Relaxed structures from a DFT study of Mo on Si's site in free-standing monolayer MoSi2N4

They can include metastable forms and reference structures, such as a clean host or a free molecule. Learned potentials proposed many of the starting structures, and made any amorphous part.

A slab (Mo37N144Si71, charge +2), relaxed in r2SCAN+rVV10:
252
Lattice="17.3378 0 0 -8.6689 15.015 0 0 0 23" pbc="T T F"
N 1.442 0.836 8.02
N 4.332 0.835 8.013
N 7.223 0.835 8.009
N 10.115 0.835 8.009
N 13.005 0.835 8.014
N 15.895 0.836 8.021
N 0 3.334 8.02
N 2.889 3.337 8.012
N 5.778 3.337 8.009
N 8.669 3.337 8.006
N 11.559 3.337 8.01
N 14.448 3.337 8.012
N -1.445 5.837 8.013
N 1.444 5.837 8.013
N 4.334 5.838 8.009
N 7.224 5.839 8.004
N 10.113 5.839 8.005
N 13.003 5.838 8.009
N -2.89 8.341 8.009
N 0 8.34 8.011
N 2.889 8.341 8.009
N 5.779 8.342 8.006
N 8.668 8.342 8.004
N 11.558 8.342 8.006
N -4.336 10.845 8.009
N -1.446 10.844 8.009
N 1.445 10.844 8.009
N 4.335 10.845 8.009
N 7.224 10.845 8.009
N 10.113 10.845 8.009
N -5.782 13.348 8.013
N -2.892 13.348 8.011
N 0 13.347 8.009
N 2.891 13.348 8.011
N 5.781 13.348 8.014
N 8.668 13.347 8.012
Si 0 1.669 8.502
Si 2.89 1.67 8.489
Si 5.78 1.67 8.49
Si 8.669 1.67 8.489
Si 11.557 1.67 8.491
Si 14.447 1.67 8.49
Si -1.447 4.171 8.489
Si 1.446 4.171 8.489
Si 4.336 4.172 8.49
Si 7.225 4.172 8.488
Si 10.112 4.172 8.488
Si 13.001 4.172 8.491
Si -2.892 6.674 8.49
Si 0 6.674 8.492
Si 2.891 6.674 8.49
Si 5.78 6.674 8.487
Si 8.669 6.674 8.486
Si 11.557 6.674 8.488
Si -4.336 9.176 8.489
Si -1.445 9.176 8.491
Si 1.445 9.176 8.491
Si 4.335 9.176 8.489
Si 7.224 9.175 8.488
Si 10.113 9.175 8.488
Si -5.78 11.677 8.49
Si -2.89 11.678 8.491
Si 0 11.679 8.491
Si 2.889 11.678 8.491
Si 5.779 11.677 8.491
Si 8.668 11.676 8.49
Si -7.225 14.18 8.489
Si -4.334 14.181 8.492
Si -1.445 14.181 8.491
Si 1.444 14.181 8.491
Si 4.334 14.181 8.492
Si 7.224 14.18 8.49
N 2.887 1.675 10.236
N 5.778 1.671 10.233
N 8.669 1.67 10.23
N 11.559 1.671 10.234
N 14.45 1.675 10.237
N -1.45 4.166 10.237
N 1.449 4.166 10.236
N 4.333 4.171 10.235
N 7.224 4.172 10.229
N 10.114 4.172 10.229
N 13.004 4.17 10.235
N -2.891 6.671 10.233
N 0 6.67 10.235
N 2.89 6.671 10.233
N 5.78 6.673 10.229
N 8.669 6.673 10.227
N 11.557 6.673 10.229
N -4.336 9.175 10.229
N -1.445 9.175 10.232
N 1.445 9.175 10.232
N 4.335 9.175 10.23
N 7.225 9.176 10.229
N 10.112 9.175 10.229
N -5.782 11.679 10.233
N -2.891 11.679 10.232
N 0 11.679 10.232
N 2.891 11.679 10.232
N 5.781 11.679 10.233
N 8.668 11.68 10.235
N -7.231 14.18 10.236
N -4.338 14.183 10.235
N -1.446 14.182 10.232
N 1.446 14.182 10.232
N 4.337 14.183 10.235
N 7.23 14.18 10.237
N 0 1.669 10.252
Mo 2.89 0 11.477
Mo 5.781 0.001 11.476
Mo 8.669 0.001 11.474
Mo 11.556 0.001 11.477
Mo 14.447 0 11.477
Mo 1.457 2.51 11.484
Mo 4.34 2.505 11.481
Mo 7.226 2.505 11.473
Mo 10.111 2.505 11.473
Mo 12.997 2.505 11.482
Mo 15.88 2.51 11.485
Mo 0 5.005 11.477
Mo 2.894 5.01 11.481
Mo 5.782 5.007 11.475
Mo 8.669 5.007 11.472
Mo 11.555 5.007 11.475
Mo 14.443 5.01 11.481
Mo -1.447 7.509 11.476
Mo 1.446 7.509 11.476
Mo 4.337 7.509 11.473
Mo 7.225 7.507 11.472
Mo 10.112 7.507 11.472
Mo 13 7.509 11.473
Mo -2.891 10.01 11.474
Mo 0 10.01 11.475
Mo 2.89 10.01 11.474
Mo 5.78 10.007 11.473
Mo 8.669 10.007 11.475
Mo 11.557 10.007 11.473
Mo -4.334 12.511 11.476
Mo -1.445 12.513 11.475
Mo 1.445 12.513 11.475
Mo 4.334 12.511 11.477
Mo 7.222 12.506 11.481
Mo 10.115 12.506 11.481
Mo 8.669 15.001 11.485
N 2.889 1.663 12.727
N 5.787 1.67 12.72
N 8.668 1.671 12.717
N 11.55 1.67 12.72
N 14.449 1.663 12.728
N -1.44 4.173 12.728
N 1.439 4.173 12.727
N 4.34 4.174 12.724
N 7.226 4.173 12.718
N 10.111 4.173 12.718
N 12.997 4.174 12.725
N -2.895 6.679 12.72
N 0 6.672 12.722
N 2.895 6.679 12.72
N 5.782 6.674 12.718
N 8.669 6.674 12.717
N 11.556 6.674 12.718
N -4.337 9.175 12.717
N -1.446 9.176 12.719
N 1.445 9.176 12.719
N 4.336 9.175 12.717
N 7.224 9.173 12.718
N 10.113 9.173 12.718
N -5.777 11.671 12.72
N -2.89 11.678 12.719
N 0 11.678 12.719
N 2.89 11.678 12.719
N 5.776 11.671 12.72
N 8.669 11.672 12.724
N -7.22 14.184 12.727
N -4.336 14.182 12.722
N -1.445 14.182 12.719
N 1.444 14.182 12.72
N 4.335 14.182 12.723
N 7.219 14.184 12.728
N -0.001 1.669 12.787
Si 2.99 1.687 14.444
Si 14.347 1.687 14.445
Si -1.512 4.249 14.444
Si 1.511 4.249 14.443
Si -7.19 14.085 14.444
Si 7.189 14.085 14.444
Si 5.814 1.671 14.456
Si 8.668 1.671 14.454
Si 11.523 1.671 14.456
Si 4.363 4.188 14.459
Si 7.232 4.177 14.455
Si 10.105 4.177 14.455
Si 12.974 4.188 14.46
Si -2.91 6.702 14.455
Si 0 6.699 14.456
Si 2.909 6.702 14.455
Si 5.788 6.678 14.455
Si 8.669 6.673 14.455
Si 11.549 6.678 14.455
Si -4.337 9.175 14.454
Si -1.446 9.184 14.456
Si 1.445 9.184 14.456
Si 4.336 9.175 14.454
Si 7.224 9.166 14.455
Si 10.113 9.166 14.455
Si -5.765 11.647 14.455
Si 5.764 11.647 14.456
Si 8.669 11.645 14.459
Si -2.883 11.674 14.456
Si 0 11.678 14.456
Si 2.882 11.674 14.457
Si -4.312 14.168 14.456
Si -1.438 14.178 14.456
Si 1.437 14.178 14.457
Si 4.311 14.168 14.457
Mo 0 1.668 14.618
N 7.236 0.83 14.947
N 10.101 0.83 14.947
N 5.79 3.338 14.947
N 8.669 3.337 14.944
N 11.548 3.338 14.948
N 4.34 5.848 14.947
N 7.226 5.841 14.944
N 10.111 5.841 14.944
N 12.997 5.848 14.947
N 5.779 8.342 14.943
N 8.669 8.339 14.944
N 11.558 8.342 14.943
N -2.893 8.355 14.947
N 0 8.353 14.946
N 2.892 8.355 14.947
N -4.325 10.836 14.947
N -1.443 10.846 14.945
N 1.442 10.846 14.945
N 4.324 10.835 14.947
N 7.22 10.835 14.947
N 10.118 10.835 14.947
N -2.88 13.341 14.946
N 0 13.344 14.945
N 2.879 13.341 14.947
N 1.576 0.758 14.994
N 4.377 0.827 14.954
N 12.959 0.827 14.955
N 15.761 0.758 14.996
N 2.902 3.344 14.953
N 14.435 3.344 14.953
N 0 3.489 14.994
N -1.46 5.88 14.954
N 1.46 5.88 14.954
N -5.752 13.313 14.953
N 5.751 13.313 14.954
N 8.669 13.333 14.952

A slab (Mo37N144Si71, net moment 2 μB), relaxed in r2SCAN+rVV10:
252
Lattice="17.3378 0 0 -8.6689 15.015 0 0 0 23" pbc="T T F"
N 1.445 0.834 7.965
N 4.333 0.834 7.963
N 7.223 0.834 7.957
N 10.114 0.834 7.957
N 13.004 0.834 7.962
N 15.892 0.834 7.964
N 0 3.338 7.964
N 2.887 3.336 7.965
N 5.777 3.336 7.958
N 8.668 3.337 7.953
N 11.56 3.336 7.958
N 14.449 3.336 7.965
N -1.444 5.838 7.962
N 1.444 5.838 7.962
N 4.333 5.838 7.958
N 7.223 5.839 7.951
N 10.114 5.839 7.951
N 13.004 5.838 7.958
N -2.889 8.341 7.957
N 0 8.34 7.96
N 2.889 8.341 7.957
N 5.779 8.342 7.953
N 8.668 8.342 7.951
N 11.558 8.342 7.953
N -4.335 10.845 7.957
N -1.445 10.844 7.958
N 1.445 10.844 7.958
N 4.335 10.845 7.957
N 7.224 10.846 7.958
N 10.113 10.846 7.958
N -5.78 13.348 7.962
N -2.891 13.348 7.961
N 0 13.347 7.958
N 2.891 13.348 7.961
N 5.779 13.348 7.962
N 8.668 13.349 7.965
Si 7.223 4.171 8.449
Si 10.114 4.171 8.449
Si 5.779 6.673 8.449
Si 8.668 6.673 8.446
Si 11.558 6.673 8.449
Si 7.224 9.176 8.449
Si 10.113 9.176 8.449
Si 0 1.669 8.457
Si 2.89 1.668 8.461
Si 5.778 1.669 8.455
Si 8.668 1.669 8.45
Si 11.559 1.668 8.455
Si 14.447 1.668 8.46
Si -1.445 4.172 8.46
Si 1.444 4.172 8.461
Si 4.333 4.171 8.458
Si 13.004 4.171 8.457
Si -2.89 6.673 8.455
Si 0 6.673 8.46
Si 2.889 6.673 8.455
Si -4.335 9.176 8.45
Si -1.445 9.176 8.454
Si 1.444 9.176 8.454
Si 4.334 9.176 8.45
Si -5.78 11.679 8.455
Si -2.89 11.679 8.454
Si 0 11.679 8.454
Si 2.89 11.679 8.454
Si 5.779 11.679 8.455
Si 8.668 11.679 8.458
Si -7.224 14.181 8.46
Si -4.335 14.181 8.46
Si -1.446 14.181 8.454
Si 1.445 14.181 8.454
Si 4.334 14.181 8.46
Si 7.223 14.181 8.461
N 0 1.669 10.188
N 2.893 1.668 10.197
N 5.778 1.669 10.189
N 8.669 1.668 10.184
N 11.559 1.669 10.189
N 14.444 1.668 10.196
N -1.447 4.175 10.196
N 1.445 4.174 10.197
N 4.332 4.17 10.193
N 7.223 4.172 10.183
N 10.114 4.172 10.182
N 13.005 4.17 10.192
N -2.89 6.673 10.189
N 0 6.671 10.194
N 2.889 6.672 10.189
N 5.78 6.672 10.182
N 8.669 6.673 10.18
N 11.557 6.672 10.182
N -4.335 9.176 10.184
N -1.445 9.175 10.188
N 1.444 9.175 10.188
N 4.334 9.176 10.184
N 7.225 9.176 10.182
N 10.112 9.176 10.182
N -5.78 11.679 10.189
N -2.89 11.679 10.188
N 0 11.679 10.188
N 2.89 11.679 10.188
N 5.78 11.68 10.189
N 8.669 11.681 10.193
N -7.222 14.178 10.197
N -4.337 14.182 10.195
N -1.446 14.181 10.189
N 1.445 14.181 10.188
N 4.336 14.182 10.195
N 7.221 14.178 10.197
Mo 2.89 0 11.446
Mo 5.78 0.001 11.435
Mo 8.669 0.001 11.431
Mo 11.557 0.001 11.435
Mo 14.447 0 11.446
Mo 1.456 2.509 11.434
Mo 4.337 2.502 11.441
Mo 7.225 2.505 11.427
Mo 10.112 2.505 11.427
Mo 13 2.502 11.441
Mo 15.88 2.51 11.433
Mo -2.891 5.008 11.441
Mo 0 5.006 11.446
Mo 2.89 5.008 11.441
Mo 5.78 5.006 11.429
Mo 8.668 5.006 11.425
Mo 11.557 5.006 11.429
Mo -1.446 7.509 11.435
Mo 1.445 7.509 11.435
Mo 4.337 7.508 11.427
Mo 7.225 7.507 11.425
Mo 10.112 7.507 11.425
Mo 13 7.508 11.427
Mo -2.89 10.01 11.431
Mo 0 10.01 11.433
Mo 2.89 10.01 11.431
Mo 5.78 10.008 11.427
Mo 8.669 10.009 11.429
Mo 11.557 10.008 11.427
Mo -7.222 12.51 11.441
Mo -4.334 12.511 11.435
Mo -1.445 12.513 11.433
Mo 1.444 12.513 11.433
Mo 4.334 12.511 11.435
Mo 7.222 12.51 11.441
Mo 8.669 15.001 11.434
N -0.002 1.669 12.613
N 2.894 1.666 12.7
N 5.79 1.672 12.675
N 8.669 1.672 12.671
N 11.547 1.672 12.675
N 14.443 1.666 12.699
N -1.446 4.176 12.699
N 1.445 4.176 12.7
N 4.339 4.174 12.68
N 7.226 4.173 12.671
N 10.111 4.173 12.671
N 12.998 4.174 12.68
N -2.898 6.681 12.675
N 0 6.678 12.683
N 2.897 6.681 12.675
N 5.782 6.674 12.671
N 8.669 6.673 12.67
N 11.555 6.674 12.671
N -4.338 9.174 12.671
N -1.447 9.178 12.677
N 1.446 9.178 12.677
N 4.337 9.174 12.671
N 7.225 9.173 12.671
N 10.112 9.173 12.671
N -5.777 11.668 12.675
N -2.889 11.677 12.677
N 0 11.679 12.677
N 2.889 11.677 12.677
N 5.776 11.668 12.675
N 8.669 11.673 12.68
N -7.22 14.178 12.699
N -4.331 14.179 12.684
N -1.443 14.181 12.677
N 1.442 14.181 12.677
N 4.33 14.179 12.684
N 7.219 14.178 12.699
Si 2.948 1.656 14.448
Si 5.807 1.67 14.409
Si 8.669 1.671 14.405
Si 11.53 1.67 14.409
Si 14.389 1.656 14.447
Si -1.464 4.228 14.447
Si 1.463 4.228 14.448
Si 4.342 4.175 14.415
Si 7.227 4.175 14.406
Si 10.11 4.174 14.406
Si 12.996 4.175 14.415
Si -2.905 6.697 14.409
Si 0 6.694 14.421
Si 2.905 6.697 14.409
Si 5.784 6.675 14.406
Si 8.669 6.673 14.404
Si 11.553 6.675 14.406
Si -4.337 9.175 14.405
Si -1.446 9.182 14.412
Si 1.446 9.182 14.412
Si 4.336 9.175 14.405
Si 7.225 9.171 14.406
Si 10.112 9.171 14.406
Si -5.767 11.654 14.409
Si -2.885 11.674 14.412
Si 0 11.679 14.412
Si 2.884 11.674 14.412
Si 5.766 11.654 14.409
Si 8.669 11.67 14.415
Si -7.184 14.137 14.447
Si 7.183 14.136 14.447
Si -4.317 14.171 14.421
Si -1.439 14.179 14.412
Si 1.438 14.179 14.412
Si 4.316 14.171 14.421
Mo -0.001 1.669 14.477
N 4.394 0.825 14.915
N 7.239 0.832 14.907
N 10.098 0.832 14.907
N 12.943 0.825 14.915
N 2.899 3.343 14.921
N 5.789 3.339 14.904
N 8.669 3.339 14.901
N 11.549 3.339 14.904
N 14.438 3.342 14.921
N 4.341 5.846 14.904
N 7.227 5.841 14.902
N 10.111 5.841 14.902
N 12.996 5.846 14.904
N -1.467 5.896 14.914
N 1.466 5.897 14.914
N 5.781 8.341 14.901
N 8.669 8.338 14.902
N 11.557 8.341 14.901
N -2.896 8.357 14.906
N 0 8.359 14.91
N 2.895 8.357 14.906
N -4.325 10.832 14.906
N -1.442 10.846 14.909
N 1.442 10.846 14.909
N 4.324 10.832 14.906
N 7.221 10.835 14.904
N 10.116 10.835 14.904
N -5.741 13.3 14.915
N -2.875 13.338 14.91
N 0 13.344 14.909
N 2.874 13.338 14.91
N 5.74 13.299 14.915
N 8.669 13.335 14.921
N 1.635 0.724 15.049
N 15.702 0.724 15.049
N 0 3.558 15.049

A slab (Mo37N144Si71, charge +1, net moment 1 μB), relaxed in r2SCAN+rVV10:
252
Lattice="17.3378 0 0 -8.6689 15.015 0 0 0 23" pbc="T T F"
N 1.443 0.836 7.983
N 4.332 0.835 7.976
N 7.223 0.835 7.97
N 10.114 0.835 7.97
N 13.005 0.835 7.975
N 15.894 0.836 7.982
N 0 3.336 7.979
N 2.889 3.336 7.975
N 5.778 3.337 7.97
N 8.669 3.337 7.966
N 11.559 3.337 7.97
N 14.448 3.336 7.975
N -1.445 5.838 7.971
N 1.444 5.838 7.971
N 4.334 5.838 7.969
N 7.224 5.839 7.964
N 10.114 5.839 7.964
N 13.003 5.838 7.969
N -2.89 8.342 7.968
N 0 8.341 7.97
N 2.889 8.342 7.968
N 5.779 8.342 7.965
N 8.669 8.342 7.964
N 11.558 8.342 7.965
N -4.336 10.846 7.969
N -1.446 10.845 7.969
N 1.445 10.845 7.969
N 4.335 10.846 7.969
N 7.225 10.847 7.97
N 10.113 10.847 7.97
N -5.782 13.35 7.977
N -2.892 13.349 7.972
N 0 13.348 7.97
N 2.891 13.349 7.972
N 5.781 13.35 7.977
N 8.669 13.35 7.978
Si 0 1.67 8.47
Si 2.89 1.669 8.464
Si 5.779 1.669 8.46
Si 8.669 1.669 8.456
Si 11.558 1.669 8.46
Si 14.447 1.669 8.464
Si -1.446 4.172 8.46
Si 1.446 4.172 8.46
Si 4.335 4.171 8.46
Si 7.224 4.172 8.455
Si 10.113 4.172 8.455
Si 13.002 4.171 8.46
Si -2.891 6.674 8.456
Si 0 6.674 8.458
Si 2.89 6.674 8.456
Si 5.78 6.674 8.454
Si 8.669 6.674 8.452
Si 11.557 6.674 8.454
Si -4.336 9.177 8.455
Si -1.445 9.177 8.457
Si 1.445 9.177 8.457
Si 4.335 9.177 8.455
Si 7.224 9.176 8.454
Si 10.113 9.176 8.454
Si -5.78 11.679 8.46
Si -2.891 11.679 8.459
Si 0 11.679 8.458
Si 2.89 11.679 8.459
Si 5.78 11.679 8.46
Si 8.669 11.679 8.461
Si -7.225 14.182 8.465
Si -4.335 14.182 8.464
Si -1.445 14.182 8.459
Si 1.445 14.182 8.459
Si 4.334 14.182 8.463
Si 7.224 14.182 8.465
N 0 1.67 10.212
N 2.891 1.67 10.206
N 5.778 1.67 10.199
N 8.669 1.669 10.194
N 11.559 1.67 10.198
N 14.446 1.67 10.205
N -1.449 4.172 10.2
N 1.448 4.171 10.2
N 4.334 4.17 10.199
N 7.224 4.172 10.192
N 10.113 4.172 10.192
N 13.003 4.17 10.199
N -2.891 6.674 10.195
N 0 6.672 10.197
N 2.891 6.674 10.195
N 5.78 6.673 10.192
N 8.669 6.674 10.19
N 11.557 6.673 10.192
N -4.336 9.176 10.192
N -1.445 9.176 10.195
N 1.445 9.176 10.195
N 4.335 9.176 10.192
N 7.225 9.176 10.192
N 10.112 9.176 10.192
N -5.782 11.68 10.198
N -2.891 11.68 10.196
N 0 11.679 10.196
N 2.89 11.68 10.196
N 5.781 11.68 10.198
N 8.669 11.681 10.2
N -7.229 14.183 10.207
N -4.337 14.183 10.202
N -1.446 14.182 10.197
N 1.445 14.182 10.197
N 4.337 14.183 10.202
N 7.229 14.183 10.207
Mo 5.781 0.001 11.443
Mo 8.669 0.001 11.439
Mo 11.557 0.001 11.443
Mo 1.458 2.509 11.447
Mo 4.339 2.503 11.449
Mo 7.226 2.505 11.437
Mo 10.111 2.505 11.437
Mo 12.998 2.503 11.449
Mo 15.879 2.51 11.447
Mo 0 5.008 11.441
Mo 2.895 5.011 11.443
Mo 5.782 5.006 11.438
Mo 8.669 5.007 11.436
Mo 11.556 5.006 11.438
Mo 14.443 5.011 11.443
Mo -1.447 7.509 11.439
Mo 1.446 7.509 11.439
Mo 4.338 7.509 11.435
Mo 7.225 7.507 11.435
Mo 10.112 7.507 11.435
Mo 13 7.509 11.435
Mo -2.891 10.01 11.438
Mo 0 10.01 11.439
Mo 2.89 10.01 11.438
Mo 5.78 10.008 11.436
Mo 8.669 10.008 11.438
Mo 11.557 10.008 11.436
Mo -7.223 12.51 11.448
Mo -4.334 12.512 11.442
Mo -1.445 12.513 11.44
Mo 1.444 12.513 11.44
Mo 4.334 12.511 11.442
Mo 7.223 12.509 11.447
Mo 2.891 0 11.451
Mo 14.447 0 11.45
Mo 8.669 15.008 11.456
N -0.002 1.697 12.696
N 2.893 1.664 12.707
N 5.788 1.671 12.685
N 8.669 1.671 12.681
N 11.549 1.671 12.685
N 14.444 1.664 12.707
N -1.446 4.178 12.689
N 1.446 4.178 12.688
N 4.339 4.174 12.688
N 7.226 4.173 12.681
N 10.111 4.173 12.681
N 12.998 4.174 12.688
N -2.897 6.681 12.682
N 0 6.675 12.686
N 2.896 6.681 12.682
N 5.782 6.675 12.68
N 8.669 6.674 12.68
N 11.555 6.675 12.68
N -4.337 9.175 12.68
N -1.446 9.176 12.683
N 1.446 9.176 12.683
N 4.337 9.175 12.68
N 7.225 9.173 12.681
N 10.113 9.173 12.681
N -5.777 11.669 12.683
N -2.89 11.677 12.684
N 0 11.678 12.684
N 2.889 11.677 12.684
N 5.777 11.669 12.683
N 8.669 11.673 12.688
N -7.219 14.18 12.699
N -4.333 14.18 12.691
N -1.444 14.181 12.685
N 1.443 14.181 12.685
N 4.332 14.18 12.69
N 7.219 14.18 12.698
Si 2.962 1.663 14.442
Si 5.809 1.669 14.419
Si 8.669 1.67 14.417
Si 11.528 1.669 14.419
Si 14.374 1.664 14.441
Si -1.501 4.243 14.412
Si 1.502 4.243 14.411
Si 4.354 4.18 14.422
Si 7.23 4.175 14.417
Si 10.107 4.175 14.417
Si 12.983 4.18 14.422
Si -2.909 6.7 14.417
Si 0 6.696 14.42
Si 2.908 6.7 14.416
Si 5.786 6.676 14.416
Si 8.669 6.673 14.416
Si 11.551 6.676 14.416
Si -4.337 9.175 14.415
Si -1.446 9.183 14.419
Si 1.446 9.183 14.419
Si 4.336 9.175 14.415
Si 7.225 9.169 14.416
Si 10.112 9.169 14.416
Si -5.766 11.651 14.418
Si -2.884 11.673 14.42
Si 0 11.678 14.42
Si 2.883 11.673 14.42
Si 5.766 11.65 14.418
Si 8.669 11.659 14.423
Si -7.184 14.114 14.428
Si 7.184 14.112 14.426
Si -4.313 14.168 14.426
Si -1.438 14.177 14.421
Si 1.438 14.177 14.421
Si 4.313 14.168 14.426
Mo -0.001 1.671 14.559
N 4.385 0.824 14.923
N 7.237 0.83 14.914
N 10.1 0.83 14.914
N 12.952 0.824 14.923
N 2.899 3.342 14.922
N 5.789 3.337 14.913
N 8.669 3.337 14.909
N 11.549 3.337 14.913
N 14.438 3.342 14.922
N 0 3.512 14.939
N 4.34 5.846 14.911
N 7.226 5.84 14.909
N 10.111 5.84 14.909
N 12.997 5.846 14.911
N -1.463 5.885 14.917
N 1.463 5.885 14.917
N 5.78 8.341 14.908
N 8.669 8.339 14.909
N 11.557 8.341 14.908
N -2.894 8.355 14.912
N 0 8.354 14.913
N 2.894 8.355 14.912
N -4.325 10.834 14.913
N -1.442 10.845 14.913
N 1.442 10.845 14.913
N 4.325 10.834 14.913
N 7.221 10.835 14.912
N 10.116 10.835 14.912
N -5.746 13.306 14.92
N -2.876 13.338 14.916
N 0 13.343 14.914
N 2.876 13.338 14.915
N 5.746 13.306 14.92
N 8.669 13.336 14.918
N 1.605 0.734 15.036
N 15.732 0.733 15.03
